Relaxed structures from a DFT study of 2,2,6,6-tetramethyl-3,5-heptanedione (enol) adsorbed on Si0.5Ge0.5(100)-(2×1), with one H on each dimer atom

They can include metastable forms and reference structures, such as a clean host or a free molecule. Learned potentials proposed many of the starting structures, and made any amorphous part.

A slab (C11Ge56H68O2Si56), relaxed in r2SCAN+rVV10 with the first 64 atoms held:
193
Lattice="15.6507 0 0 0 15.6507 0 0 0 35" pbc="T T F"
H 3.106 1.932 5.044
H 12.511 1.949 5.015
H 0.802 1.977 5.049
H 4.72 1.985 5.044
H 7.021 1.953 5.046
H 8.6 1.961 5.017
H 10.97 1.971 5.021
H 14.876 1.952 5.017
H 0.786 5.855 5
H 3.148 5.877 5.029
H 4.722 5.863 5.037
H 7.016 5.871 5.036
H 8.607 5.855 5.006
H 10.966 5.875 5.018
H 12.543 5.861 5.042
H 14.841 5.87 5.036
H 0.775 9.786 5.017
H 3.144 9.796 5.021
H 4.685 9.774 5.015
H 7.051 9.777 5.017
H 8.627 9.803 5.049
H 10.931 9.757 5.044
H 12.545 9.81 5.044
H 14.847 9.778 5.046
H 0.782 13.68 5.006
H 3.14 13.701 5.018
H 4.718 13.687 5.042
H 7.015 13.696 5.036
H 8.612 13.68 5
H 10.973 13.703 5.029
H 12.547 13.688 5.037
H 14.841 13.697 5.036
Si 1.956 1.956 5.959
Si 5.869 1.956 5.959
Ge 9.782 1.956 5.959
Ge 13.694 1.956 5.959
Ge 1.956 5.869 5.959
Si 5.869 5.869 5.959
Ge 9.782 5.869 5.959
Si 13.694 5.869 5.959
Ge 1.956 9.782 5.959
Ge 5.869 9.782 5.959
Si 9.782 9.782 5.959
Si 13.694 9.782 5.959
Ge 1.956 13.694 5.959
Si 5.869 13.694 5.959
Ge 9.782 13.694 5.959
Si 13.694 13.694 5.959
Ge 1.956 0 7.343
Si 5.869 0 7.343
Si 9.782 0 7.343
Si 13.694 0 7.343
Si 1.956 3.913 7.343
Ge 5.869 3.913 7.343
Ge 9.782 3.913 7.343
Ge 13.694 3.913 7.343
Si 1.956 7.825 7.343
Si 5.869 7.825 7.343
Ge 9.782 7.825 7.343
Si 13.694 7.825 7.343
Ge 1.956 11.738 7.343
Ge 5.869 11.738 7.343
Si 9.782 11.738 7.343
Ge 13.694 11.738 7.343
Ge 7.826 0.001 8.722
Ge 0.024 3.92 8.743
Si 11.74 3.941 8.718
Si 3.891 3.964 8.703
Ge -0.001 7.824 8.721
Si 3.914 7.767 8.674
Si 11.765 7.793 8.692
Ge 7.851 11.743 8.742
Si 3.915 11.764 8.713
Si 11.717 11.787 8.705
Si 3.94 15.619 8.687
Si 11.738 15.594 8.677
Ge 7.822 3.956 8.789
Ge 7.795 7.79 8.762
Ge 15.646 11.779 8.786
Ge 15.62 15.617 8.759
Ge 11.757 1.936 9.989
Ge 3.936 1.954 9.984
Ge 3.936 9.759 9.982
Ge 11.761 9.779 9.992
Si 7.805 1.961 10.063
Si 15.629 1.952 10.054
Si 3.939 5.874 10.137
Si 7.805 9.775 10.058
Si 15.628 9.784 10.059
Si 11.765 13.699 10.135
Si 7.795 5.881 10.237
Ge 11.755 5.875 10.179
Ge 15.637 5.877 10.225
Ge 3.932 13.699 10.167
Ge 7.812 13.701 10.22
Si 15.618 13.706 10.227
Ge 1.948 1.929 11.362
Si 5.873 1.932 11.355
Ge 9.773 1.958 11.376
Si 13.701 1.964 11.355
Ge 9.772 9.747 11.371
Ge 1.95 9.776 11.359
Si 5.873 9.793 11.354
Si 13.703 9.763 11.36
Ge 2.01 5.874 11.618
Si 5.844 5.898 11.582
Ge 1.935 13.731 11.633
Si 5.86 13.691 11.64
Ge 9.836 13.695 11.612
Si 13.672 13.722 11.577
Ge 9.758 5.906 11.656
Si 13.686 5.872 11.65
Si 5.869 0.103 12.842
Si 13.712 0.118 12.82
Ge 5.839 3.811 12.847
Si 13.679 3.796 12.838
Si 5.882 7.951 12.818
Si 5.854 11.624 12.84
Si 1.94 0.123 12.912
Ge 9.779 0.101 12.945
Ge 1.975 3.794 12.928
Ge 1.953 7.936 12.95
Si 13.696 7.941 12.853
Si 9.763 7.95 12.939
Ge 1.985 11.637 12.922
Ge 9.796 11.62 12.925
Ge 13.668 11.644 12.851
Ge 9.804 3.812 12.961
Ge 3.925 0.717 14.122
Si 7.768 0.687 14.111
Ge 11.808 0.748 14.144
Si 15.626 0.694 14.073
Ge 15.597 3.148 14.125
Si 3.93 3.16 14.135
Si 11.807 3.19 14.117
Si 7.787 8.529 14.082
Si 15.598 8.536 14.12
Ge 3.982 8.591 14.145
Ge 11.755 8.563 14.135
Si 3.97 11.035 14.11
Ge 7.772 10.981 14.132
Si 11.752 11.005 14.133
Ge 7.786 3.133 14.163
Ge 15.634 10.988 14.153
H 7.719 0.153 15.504
H 15.578 0.158 15.466
H 3.974 3.683 15.532
H 11.886 3.709 15.513
H 7.699 8.003 15.471
H 15.555 8.001 15.514
H 11.785 11.54 15.523
H 4.008 11.579 15.5
H 3.964 0.153 15.551
H 11.871 0.204 15.58
H 7.692 3.64 15.61
H 15.554 3.671 15.571
H 4.043 8.047 15.581
H 11.83 8.022 15.571
H 7.732 11.507 15.574
H 15.61 11.542 15.586
H 10.535 5.947 15.848
H 8.84 6.135 16.328
H 9.673 4.593 16.589
C 9.791 5.678 16.602
H 13.711 10.226 16.759
O 9.34 8.28 17.572
H 9.615 9.273 17.628
H 12.389 12.262 17.593
H 12.335 5.641 17.673
C 13.965 10.02 17.802
H 14.175 8.953 17.894
O 10.571 10.381 17.915
C 10.237 6.122 18.003
C 10.398 7.623 18.001
H 14.879 10.569 18.039
H 11.367 4.326 18.341
C 11.559 9.731 18.328
C 11.532 5.404 18.374
C 11.523 8.303 18.401
C 12.629 11.976 18.617
H 12.386 7.756 18.743
C 12.832 10.468 18.737
H 8.202 6.266 18.766
H 13.544 12.491 18.916
H 8.969 4.688 19.009
C 9.137 5.767 19.018
H 11.812 12.315 19.254
H 11.862 5.66 19.383
H 9.428 6.061 20.028
C 13.185 10.111 20.188
H 13.377 9.045 20.313
H 14.086 10.652 20.486
H 12.379 10.395 20.868

A slab (C11Ge56H68O2Si56), relaxed in r2SCAN+rVV10 with the first 64 atoms held:
193
Lattice="15.6507 0 0 0 15.6507 0 0 0 35" pbc="T T F"
H 3.106 1.932 5.044
H 12.511 1.949 5.015
H 0.802 1.977 5.049
H 4.72 1.985 5.044
H 7.021 1.953 5.046
H 8.6 1.961 5.017
H 10.97 1.971 5.021
H 14.876 1.952 5.017
H 0.786 5.855 5
H 3.148 5.877 5.029
H 4.722 5.863 5.037
H 7.016 5.871 5.036
H 8.607 5.855 5.006
H 10.966 5.875 5.018
H 12.543 5.861 5.042
H 14.841 5.87 5.036
H 0.775 9.786 5.017
H 3.144 9.796 5.021
H 4.685 9.774 5.015
H 7.051 9.777 5.017
H 8.627 9.803 5.049
H 10.931 9.757 5.044
H 12.545 9.81 5.044
H 14.847 9.778 5.046
H 0.782 13.68 5.006
H 3.14 13.701 5.018
H 4.718 13.687 5.042
H 7.015 13.696 5.036
H 8.612 13.68 5
H 10.973 13.703 5.029
H 12.547 13.688 5.037
H 14.841 13.697 5.036
Si 1.956 1.956 5.959
Si 5.869 1.956 5.959
Ge 9.782 1.956 5.959
Ge 13.694 1.956 5.959
Ge 1.956 5.869 5.959
Si 5.869 5.869 5.959
Ge 9.782 5.869 5.959
Si 13.694 5.869 5.959
Ge 1.956 9.782 5.959
Ge 5.869 9.782 5.959
Si 9.782 9.782 5.959
Si 13.694 9.782 5.959
Ge 1.956 13.694 5.959
Si 5.869 13.694 5.959
Ge 9.782 13.694 5.959
Si 13.694 13.694 5.959
Ge 1.956 0 7.343
Si 5.869 0 7.343
Si 9.782 0 7.343
Si 13.694 0 7.343
Si 1.956 3.913 7.343
Ge 5.869 3.913 7.343
Ge 9.782 3.913 7.343
Ge 13.694 3.913 7.343
Si 1.956 7.825 7.343
Si 5.869 7.825 7.343
Ge 9.782 7.825 7.343
Si 13.694 7.825 7.343
Ge 1.956 11.738 7.343
Ge 5.869 11.738 7.343
Si 9.782 11.738 7.343
Ge 13.694 11.738 7.343
Ge 7.826 0.002 8.72
Ge 0.025 3.921 8.744
Si 11.741 3.94 8.716
Si 3.891 3.965 8.706
Ge 0 7.824 8.723
Si 3.914 7.766 8.677
Si 11.766 7.793 8.69
Ge 7.851 11.746 8.74
Si 3.915 11.762 8.715
Si 11.717 11.789 8.703
Si 3.94 15.621 8.688
Si 11.739 15.594 8.675
Ge 7.821 3.955 8.787
Ge 7.794 7.79 8.76
Ge 15.646 11.778 8.788
Ge 15.619 15.619 8.761
Ge 11.76 1.934 9.986
Ge 3.936 1.957 9.989
Ge 3.934 9.757 9.987
Ge 11.763 9.782 9.986
Si 7.804 1.96 10.061
Si 15.629 1.954 10.059
Si 3.936 5.874 10.144
Si 7.804 9.778 10.052
Si 15.629 9.783 10.063
Si 11.764 13.7 10.134
Si 7.792 5.881 10.233
Ge 11.759 5.875 10.175
Ge 15.64 5.877 10.23
Ge 3.934 13.7 10.167
Ge 7.816 13.703 10.219
Si 15.615 13.707 10.229
Ge 1.948 1.933 11.368
Si 5.876 1.936 11.358
Ge 9.775 1.955 11.367
Si 13.698 1.966 11.358
Ge 1.949 9.77 11.37
Si 5.877 9.793 11.354
Ge 9.773 9.753 11.359
Si 13.7 9.763 11.36
Ge 2.01 5.873 11.633
Si 5.844 5.897 11.585
Ge 9.759 5.905 11.641
Ge 1.934 13.73 11.629
Si 5.864 13.696 11.638
Ge 9.837 13.7 11.614
Si 13.666 13.723 11.58
Si 13.688 5.87 11.651
Si 5.875 0.106 12.844
Si 13.705 0.12 12.821
Si 13.677 3.797 12.844
Si 13.693 7.94 12.849
Si 5.888 7.952 12.821
Si 5.856 11.629 12.835
Si 1.94 0.119 12.909
Ge 9.781 0.108 12.948
Ge 1.971 3.791 12.946
Ge 5.843 3.812 12.856
Ge 9.808 3.812 12.939
Si 9.767 7.952 12.914
Ge 1.982 11.641 12.922
Ge 9.8 11.619 12.92
Ge 13.663 11.644 12.854
Ge 1.951 7.934 12.973
Ge 3.926 0.708 14.119
Si 7.773 0.699 14.115
Si 15.624 0.685 14.069
Ge 11.807 0.765 14.149
Si 3.934 3.15 14.139
Ge 15.589 3.134 14.134
Si 11.798 3.209 14.121
Si 7.802 8.526 14.074
Ge 11.748 8.542 14.131
Si 15.584 8.542 14.125
Ge 3.993 8.607 14.146
Si 3.972 11.047 14.104
Ge 7.774 10.979 14.123
Si 11.749 10.988 14.135
Ge 7.802 3.148 14.164
Ge 15.63 10.992 14.154
H 3.965 0.144 15.548
H 15.578 0.145 15.461
H 7.724 0.161 15.508
H 3.992 3.648 15.544
H 11.843 3.752 15.51
H 7.752 7.991 15.468
H 11.794 7.964 15.55
H 15.509 8.033 15.526
H 11.773 11.526 15.527
H 4.014 11.589 15.495
H 11.867 0.214 15.584
H 15.527 3.635 15.582
H 7.752 3.676 15.608
H 4.091 8.09 15.59
H 7.734 11.506 15.568
H 15.604 11.545 15.588
H 1.465 5.279 16.017
H 1.977 6.969 16.149
H 3.073 5.676 16.649
C 2.027 5.988 16.625
H 13.614 10.168 16.775
O 14.904 5.611 17.333
H 13.971 6.05 17.343
H 11.408 9.162 17.55
O 13.013 7.143 17.679
C 13.854 10.364 17.823
H 14.941 10.392 17.922
C 0.025 6.466 17.973
H 0.962 3.93 18.112
C 1.474 6.047 18.058
H 13.459 11.35 18.081
C 13.772 7.945 18.272
H 2.323 8.021 18.427
C 15.155 7.636 18.472
C 11.707 9.326 18.585
H 2.584 4.313 18.712
C 1.545 4.648 18.689
C 13.226 9.295 18.732
H 3.342 6.67 18.919
C 2.311 7.027 18.878
H 11.33 10.3 18.905
H 0.146 8.332 18.984
H 11.236 8.553 19.192
H 1.165 4.66 19.713
H 1.944 7.113 19.902
C 13.608 9.566 20.193
H 14.688 9.622 20.334
H 13.183 10.521 20.507
H 13.217 8.788 20.852

A slab (C11Ge56H68O2Si56), relaxed in r2SCAN+rVV10 with the first 64 atoms held:
193
Lattice="15.6507 0 0 0 15.6507 0 0 0 35" pbc="T T F"
H 3.106 1.932 5.044
H 12.511 1.949 5.015
H 0.802 1.977 5.049
H 4.72 1.985 5.044
H 7.021 1.953 5.046
H 8.6 1.961 5.017
H 10.97 1.971 5.021
H 14.876 1.952 5.017
H 0.786 5.855 5
H 3.148 5.877 5.029
H 4.722 5.863 5.037
H 7.016 5.871 5.036
H 8.607 5.855 5.006
H 10.966 5.875 5.018
H 12.543 5.861 5.042
H 14.841 5.87 5.036
H 0.775 9.786 5.017
H 3.144 9.796 5.021
H 4.685 9.774 5.015
H 7.051 9.777 5.017
H 8.627 9.803 5.049
H 10.931 9.757 5.044
H 12.545 9.81 5.044
H 14.847 9.778 5.046
H 0.782 13.68 5.006
H 3.14 13.701 5.018
H 4.718 13.687 5.042
H 7.015 13.696 5.036
H 8.612 13.68 5
H 10.973 13.703 5.029
H 12.547 13.688 5.037
H 14.841 13.697 5.036
Si 1.956 1.956 5.959
Si 5.869 1.956 5.959
Ge 9.782 1.956 5.959
Ge 13.694 1.956 5.959
Ge 1.956 5.869 5.959
Si 5.869 5.869 5.959
Ge 9.782 5.869 5.959
Si 13.694 5.869 5.959
Ge 1.956 9.782 5.959
Ge 5.869 9.782 5.959
Si 9.782 9.782 5.959
Si 13.694 9.782 5.959
Ge 1.956 13.694 5.959
Si 5.869 13.694 5.959
Ge 9.782 13.694 5.959
Si 13.694 13.694 5.959
Ge 1.956 0 7.343
Si 5.869 0 7.343
Si 9.782 0 7.343
Si 13.694 0 7.343
Si 1.956 3.913 7.343
Ge 5.869 3.913 7.343
Ge 9.782 3.913 7.343
Ge 13.694 3.913 7.343
Si 1.956 7.825 7.343
Si 5.869 7.825 7.343
Ge 9.782 7.825 7.343
Si 13.694 7.825 7.343
Ge 1.956 11.738 7.343
Ge 5.869 11.738 7.343
Si 9.782 11.738 7.343
Ge 13.694 11.738 7.343
Ge 7.825 -0.001 8.722
Ge 0.024 3.919 8.741
Si 11.741 3.939 8.714
Si 3.892 3.962 8.705
Ge -0.001 7.825 8.72
Si 3.914 7.769 8.676
Si 11.766 7.794 8.687
Ge 7.849 11.745 8.743
Si 3.916 11.766 8.717
Si 11.718 11.789 8.704
Si 3.94 15.619 8.691
Si 11.739 15.592 8.675
Ge 7.82 3.953 8.787
Ge 7.794 7.792 8.761
Ge 15.646 11.781 8.788
Ge 15.62 15.617 8.761
Ge 11.758 1.933 9.983
Ge 3.938 1.955 9.991
Ge 3.937 9.761 9.988
Ge 11.765 9.78 9.985
Si 7.803 1.957 10.061
Si 15.629 1.952 10.055
Si 3.94 5.874 10.135
Si 7.802 9.778 10.058
Si 15.628 9.785 10.059
Si 11.766 13.7 10.138
Si 7.793 5.881 10.229
Ge 11.756 5.875 10.168
Ge 15.638 5.876 10.22
Ge 3.934 13.701 10.177
Ge 7.811 13.701 10.227
Si 15.618 13.707 10.233
Ge 1.946 1.932 11.365
Si 5.878 1.93 11.363
Ge 9.774 1.955 11.363
Si 13.698 1.963 11.352
Ge 1.948 9.777 11.363
Si 5.875 9.793 11.365
Ge 9.776 9.751 11.358
Si 13.702 9.761 11.359
Ge 2.011 5.872 11.613
Si 5.846 5.895 11.58
Ge 9.759 5.901 11.636
Si 13.685 5.87 11.638
Ge 1.933 13.734 11.643
Ge 9.838 13.7 11.616
Si 13.671 13.724 11.585
Si 5.862 13.695 11.656
Si 13.71 0.126 12.827
Ge 5.848 3.814 12.849
Si 13.671 3.799 12.826
Si 5.885 7.943 12.823
Si 13.698 7.933 12.847
Si 1.94 0.131 12.92
Si 5.875 0.109 12.863
Ge 9.779 0.111 12.945
Ge 1.976 3.799 12.929
Ge 9.802 3.811 12.936
Ge 1.953 7.93 12.944
Si 9.768 7.946 12.91
Ge 1.98 11.636 12.933
Si 5.854 11.625 12.857
Ge 9.805 11.617 12.919
Ge 13.669 11.639 12.855
Ge 3.924 0.731 14.131
Si 7.779 0.705 14.123
Si 15.624 0.709 14.079
Ge 11.805 0.767 14.146
Si 3.936 3.173 14.133
Si 11.796 3.21 14.11
Ge 15.588 3.165 14.116
Si 7.804 8.514 14.071
Ge 11.751 8.543 14.123
Si 15.598 8.523 14.115
Ge 3.98 8.579 14.145
Si 3.964 11.021 14.116
Ge 7.785 10.966 14.123
Si 11.755 10.987 14.135
Ge 7.799 3.152 14.169
Ge 15.628 10.972 14.163
H 7.756 0.179 15.516
H 15.572 0.174 15.473
H 3.993 3.705 15.523
H 15.517 3.713 15.549
H 11.848 3.755 15.499
H 7.758 7.982 15.465
H 15.552 7.986 15.508
H 3.983 11.547 15.512
H 11.791 11.51 15.532
H 3.936 0.184 15.566
H 11.864 0.224 15.583
H 7.749 3.686 15.609
H 4.037 8.035 15.582
H 11.788 7.98 15.552
H 7.781 11.472 15.572
H 15.583 11.502 15.606
H 5.374 13.797 15.998
H 1.969 2.518 16.609
H 6.966 13.956 16.753
H 6.063 12.439 16.895
C 5.972 13.526 16.872
H 3.278 4.524 17.523
H 3.281 13.553 17.521
C 1.654 2.304 17.634
H 1.435 1.237 17.704
O 6.278 0.494 17.799
H 6.016 1.49 17.819
H 0.728 2.853 17.821
O 5.05 2.618 18.008
C 5.172 15.508 18.125
C 5.31 14.005 18.171
C 4.018 1.985 18.331
H 4.112 12.228 18.34
C 3.962 13.309 18.34
C 4.024 0.556 18.405
C 2.959 4.246 18.527
C 2.728 2.742 18.64
H 3.123 0.025 18.663
H 2.031 4.774 18.755
H 3.73 4.579 19.222
H 3.482 13.577 19.284
H 7.194 14.146 19.256
H 6.38 12.578 19.396
C 6.225 13.658 19.359
C 2.271 2.397 20.065
H 2.051 1.335 20.178
H 1.363 2.957 20.3
H 5.775 13.974 20.303
H 3.036 2.667 20.796

A slab (C11Ge56H68O2Si56), relaxed in r2SCAN+rVV10 with the first 64 atoms held:
193
Lattice="15.6507 0 0 0 15.6507 0 0 0 35" pbc="T T F"
H 3.106 1.932 5.044
H 12.511 1.949 5.015
H 0.802 1.977 5.049
H 4.72 1.985 5.044
H 7.021 1.953 5.046
H 8.6 1.961 5.017
H 10.97 1.971 5.021
H 14.876 1.952 5.017
H 0.786 5.855 5
H 3.148 5.877 5.029
H 4.722 5.863 5.037
H 7.016 5.871 5.036
H 8.607 5.855 5.006
H 10.966 5.875 5.018
H 12.543 5.861 5.042
H 14.841 5.87 5.036
H 0.775 9.786 5.017
H 3.144 9.796 5.021
H 4.685 9.774 5.015
H 7.051 9.777 5.017
H 8.627 9.803 5.049
H 10.931 9.757 5.044
H 12.545 9.81 5.044
H 14.847 9.778 5.046
H 0.782 13.68 5.006
H 3.14 13.701 5.018
H 4.718 13.687 5.042
H 7.015 13.696 5.036
H 8.612 13.68 5
H 10.973 13.703 5.029
H 12.547 13.688 5.037
H 14.841 13.697 5.036
Si 1.956 1.956 5.959
Si 5.869 1.956 5.959
Ge 9.782 1.956 5.959
Ge 13.694 1.956 5.959
Ge 1.956 5.869 5.959
Si 5.869 5.869 5.959
Ge 9.782 5.869 5.959
Si 13.694 5.869 5.959
Ge 1.956 9.782 5.959
Ge 5.869 9.782 5.959
Si 9.782 9.782 5.959
Si 13.694 9.782 5.959
Ge 1.956 13.694 5.959
Si 5.869 13.694 5.959
Ge 9.782 13.694 5.959
Si 13.694 13.694 5.959
Ge 1.956 0 7.343
Si 5.869 0 7.343
Si 9.782 0 7.343
Si 13.694 0 7.343
Si 1.956 3.913 7.343
Ge 5.869 3.913 7.343
Ge 9.782 3.913 7.343
Ge 13.694 3.913 7.343
Si 1.956 7.825 7.343
Si 5.869 7.825 7.343
Ge 9.782 7.825 7.343
Si 13.694 7.825 7.343
Ge 1.956 11.738 7.343
Ge 5.869 11.738 7.343
Si 9.782 11.738 7.343
Ge 13.694 11.738 7.343
Ge 7.825 0.002 8.721
Ge 0.024 3.92 8.743
Si 11.74 3.94 8.718
Si 3.892 3.964 8.704
Ge -0.001 7.824 8.722
Si 3.914 7.766 8.675
Si 11.766 7.793 8.691
Ge 7.85 11.742 8.742
Si 3.915 11.765 8.713
Si 11.717 11.787 8.704
Si 3.94 15.62 8.687
Si 11.74 15.594 8.676
Ge 7.821 3.956 8.789
Ge 7.795 7.788 8.762
Ge 15.646 11.779 8.786
Ge 15.62 15.617 8.76
Ge 11.76 1.935 9.989
Ge 3.936 1.956 9.987
Ge 3.935 9.76 9.981
Ge 11.762 9.779 9.991
Si 7.804 1.96 10.062
Si 15.629 1.952 10.056
Si 3.94 5.873 10.138
Si 7.804 9.774 10.057
Si 15.628 9.785 10.059
Si 11.768 13.699 10.134
Si 7.795 5.881 10.238
Ge 11.755 5.874 10.179
Ge 15.637 5.876 10.226
Ge 3.93 13.7 10.167
Ge 7.811 13.701 10.218
Si 15.619 13.706 10.228
Ge 1.948 1.93 11.364
Si 5.875 1.934 11.357
Ge 9.774 1.955 11.37
Si 13.702 1.965 11.357
Ge 9.773 9.745 11.368
Ge 1.95 9.776 11.36
Si 5.872 9.793 11.353
Si 13.702 9.762 11.361
Ge 2.012 5.872 11.618
Si 5.845 5.896 11.585
Ge 1.933 13.73 11.636
Si 5.858 13.694 11.637
Ge 9.836 13.697 11.605
Si 13.674 13.721 11.579
Ge 9.759 5.903 11.656
Si 13.685 5.869 11.651
Si 5.869 0.104 12.842
Si 13.713 0.118 12.82
Si 13.678 3.795 12.843
Si 13.7 7.938 12.85
Si 5.879 7.951 12.82
Si 5.848 11.628 12.834
Si 1.939 0.124 12.914
Ge 9.78 0.1 12.941
Ge 1.973 3.794 12.931
Ge 5.842 3.811 12.855
Ge 1.953 7.935 12.945
Si 9.768 7.95 12.939
Ge 1.981 11.635 12.927
Ge 9.8 11.623 12.914
Ge 13.673 11.643 12.856
Ge 9.809 3.806 12.953
Ge 3.925 0.717 14.123
Si 7.771 0.685 14.108
Ge 11.808 0.747 14.14
Si 15.625 0.697 14.076
Si 3.929 3.161 14.138
Si 11.805 3.186 14.12
Ge 15.596 3.151 14.133
Si 7.788 8.541 14.073
Si 15.599 8.521 14.12
Ge 3.978 8.591 14.146
Ge 11.762 8.561 14.136
Si 3.969 11.034 14.111
Ge 7.772 10.992 14.116
Si 11.752 11.004 14.129
Ge 7.796 3.13 14.163
Ge 15.634 10.972 14.162
H 7.723 0.149 15.501
H 15.577 0.156 15.467
H 3.972 3.682 15.536
H 11.87 3.7 15.515
H 7.702 8.035 15.474
H 15.551 7.97 15.503
H 11.772 11.549 15.518
H 4.012 11.579 15.5
H 3.965 0.152 15.551
H 11.867 0.199 15.575
H 7.725 3.629 15.616
H 15.555 3.675 15.577
H 4.041 8.047 15.582
H 11.827 8.026 15.574
H 7.733 11.514 15.562
H 15.606 11.519 15.599
H 10.209 5.209 16.013
H 9.721 6.906 16.149
H 8.607 5.627 16.648
C 9.657 5.925 16.623
H 13.69 10.111 16.753
O 12.434 5.541 17.33
H 13.366 5.984 17.336
H 0.256 9.112 17.501
O 14.319 7.079 17.661
C 13.459 10.302 17.804
H 12.373 10.323 17.912
C 11.66 6.395 17.968
H 10.719 3.857 18.087
C 10.212 5.974 18.055
H 13.85 11.29 18.061
C 13.559 7.883 18.252
H 9.362 7.943 18.436
C 12.178 7.57 18.459
C 15.619 9.275 18.539
H 9.105 4.238 18.708
C 10.144 4.57 18.676
C 14.102 9.236 18.704
H 8.348 6.589 18.928
C 9.378 6.947 18.883
H 0.345 10.25 18.856
H 11.535 8.266 18.97
H 0.451 8.503 19.14
H 10.536 4.572 19.695
H 9.751 7.029 19.906
C 13.736 9.502 20.169
H 12.657 9.551 20.323
H 14.159 10.459 20.48
H 14.139 8.725 20.822

A slab (C11Ge56H68O2Si56), relaxed in r2SCAN+rVV10 with the first 64 atoms held:
193
Lattice="15.6507 0 0 0 15.6507 0 0 0 35" pbc="T T F"
H 3.106 1.932 5.044
H 12.511 1.949 5.015
H 0.802 1.977 5.049
H 4.72 1.985 5.044
H 7.021 1.953 5.046
H 8.6 1.961 5.017
H 10.97 1.971 5.021
H 14.876 1.952 5.017
H 0.786 5.855 5
H 3.148 5.877 5.029
H 4.722 5.863 5.037
H 7.016 5.871 5.036
H 8.607 5.855 5.006
H 10.966 5.875 5.018
H 12.543 5.861 5.042
H 14.841 5.87 5.036
H 0.775 9.786 5.017
H 3.144 9.796 5.021
H 4.685 9.774 5.015
H 7.051 9.777 5.017
H 8.627 9.803 5.049
H 10.931 9.757 5.044
H 12.545 9.81 5.044
H 14.847 9.778 5.046
H 0.782 13.68 5.006
H 3.14 13.701 5.018
H 4.718 13.687 5.042
H 7.015 13.696 5.036
H 8.612 13.68 5
H 10.973 13.703 5.029
H 12.547 13.688 5.037
H 14.841 13.697 5.036
Si 1.956 1.956 5.959
Si 5.869 1.956 5.959
Ge 9.782 1.956 5.959
Ge 13.694 1.956 5.959
Ge 1.956 5.869 5.959
Si 5.869 5.869 5.959
Ge 9.782 5.869 5.959
Si 13.694 5.869 5.959
Ge 1.956 9.782 5.959
Ge 5.869 9.782 5.959
Si 9.782 9.782 5.959
Si 13.694 9.782 5.959
Ge 1.956 13.694 5.959
Si 5.869 13.694 5.959
Ge 9.782 13.694 5.959
Si 13.694 13.694 5.959
Ge 1.956 0 7.343
Si 5.869 0 7.343
Si 9.782 0 7.343
Si 13.694 0 7.343
Si 1.956 3.913 7.343
Ge 5.869 3.913 7.343
Ge 9.782 3.913 7.343
Ge 13.694 3.913 7.343
Si 1.956 7.825 7.343
Si 5.869 7.825 7.343
Ge 9.782 7.825 7.343
Si 13.694 7.825 7.343
Ge 1.956 11.738 7.343
Ge 5.869 11.738 7.343
Si 9.782 11.738 7.343
Ge 13.694 11.738 7.343
Ge 7.826 0.001 8.72
Ge 0.025 3.921 8.745
Si 11.741 3.938 8.716
Si 3.891 3.964 8.705
Ge 0 7.824 8.724
Si 3.913 7.766 8.678
Si 11.767 7.792 8.69
Ge 7.851 11.747 8.739
Si 3.915 11.761 8.716
Si 11.717 11.786 8.703
Si 3.94 15.622 8.688
Si 11.738 15.592 8.673
Ge 7.821 3.954 8.787
Ge 7.795 7.79 8.76
Ge 15.646 11.778 8.789
Ge 15.62 15.617 8.761
Ge 11.758 1.932 9.984
Ge 3.935 1.957 9.99
Ge 3.93 9.756 9.99
Si 7.806 9.78 10.05
Ge 11.768 9.779 9.989
Si 7.803 1.96 10.06
Si 15.629 1.953 10.058
Si 3.936 5.872 10.142
Si 15.629 9.783 10.064
Si 11.763 13.699 10.132
Si 7.793 5.88 10.231
Ge 11.759 5.872 10.173
Ge 15.643 5.876 10.231
Ge 3.935 13.7 10.165
Ge 7.816 13.703 10.22
Si 15.616 13.707 10.23
Ge 1.947 1.935 11.37
Si 5.875 1.936 11.359
Ge 9.773 1.952 11.365
Si 13.696 1.962 11.354
Ge 1.945 9.775 11.377
Si 5.879 9.796 11.35
Ge 9.774 9.754 11.358
Si 13.705 9.764 11.367
Ge 2.013 5.873 11.635
Si 5.845 5.896 11.582
Ge 9.759 5.902 11.639
Si 13.688 5.865 11.649
Ge 1.938 13.732 11.628
Si 5.864 13.697 11.638
Ge 9.838 13.697 11.614
Si 13.664 13.72 11.576
Si 5.873 0.107 12.845
Si 13.702 0.115 12.816
Si 13.674 3.791 12.84
Si 5.897 7.952 12.812
Si 5.859 11.629 12.834
Si 1.941 0.119 12.908
Ge 9.779 0.106 12.947
Ge 5.841 3.813 12.856
Ge 9.805 3.81 12.937
Si 13.691 7.931 12.853
Si 9.769 7.951 12.909
Ge 1.981 11.649 12.929
Ge 9.807 11.618 12.923
Ge 13.669 11.647 12.858
Ge 1.969 3.791 12.951
Ge 1.956 7.933 12.976
Ge 3.925 0.712 14.122
Si 7.771 0.698 14.115
Si 15.621 0.673 14.063
Ge 11.806 0.759 14.147
Ge 15.582 3.119 14.129
Si 3.933 3.155 14.144
Si 11.795 3.203 14.116
Si 7.806 8.526 14.071
Ge 11.744 8.547 14.131
Si 15.583 8.543 14.126
Ge 4.005 8.61 14.133
Ge 7.778 10.979 14.122
Si 11.757 10.991 14.142
Si 3.975 11.05 14.105
Ge 7.799 3.147 14.164
Ge 15.633 11.003 14.163
H 1.063 5.746 15.439
H 3.963 0.145 15.55
H 15.573 0.136 15.456
H 7.723 0.161 15.508
H 3.994 3.664 15.544
H 11.842 3.746 15.506
H 7.752 7.988 15.463
H 11.778 11.525 15.532
H 4.02 11.584 15.499
H 11.867 0.211 15.582
H 15.503 3.602 15.585
H 7.752 3.676 15.607
H 11.761 7.965 15.551
H 4.106 8.085 15.576
H 7.736 11.503 15.567
H 15.597 11.554 15.595
O 15.431 7.91 15.654
H 2.685 6.245 15.954
H 1.712 8.471 16.182
C 1.722 5.859 16.302
H 13.989 8.408 16.64
H 1.893 4.865 16.721
C 0.786 8.145 16.683
H 14.768 5.927 17.122
C 1.104 6.784 17.35
O 13.657 9.027 17.315
H 13.991 12.186 17.385
C 0.355 9.227 17.623
H 12.561 11.227 17.784
C 15.48 6.16 17.916
C 14.746 9.594 17.903
H 3 7.547 18.107
H 1.159 9.747 18.124
C 13.452 11.695 18.199
H 0.07 5.229 18.434
C 2.117 7.015 18.473
H 14.998 6.831 18.631
H 0.495 11.867 18.748
H 2.448 6.055 18.874
C 14.341 10.658 18.901
H 13.142 12.46 18.914
H 1.68 7.593 19.289
C 15.549 11.363 19.511
H 12.661 9.465 19.613
C 13.534 9.976 20.019
H 0.541 10.666 20.052
H 15.204 12.117 20.222
H 14.148 9.245 20.548
H 13.194 10.724 20.739
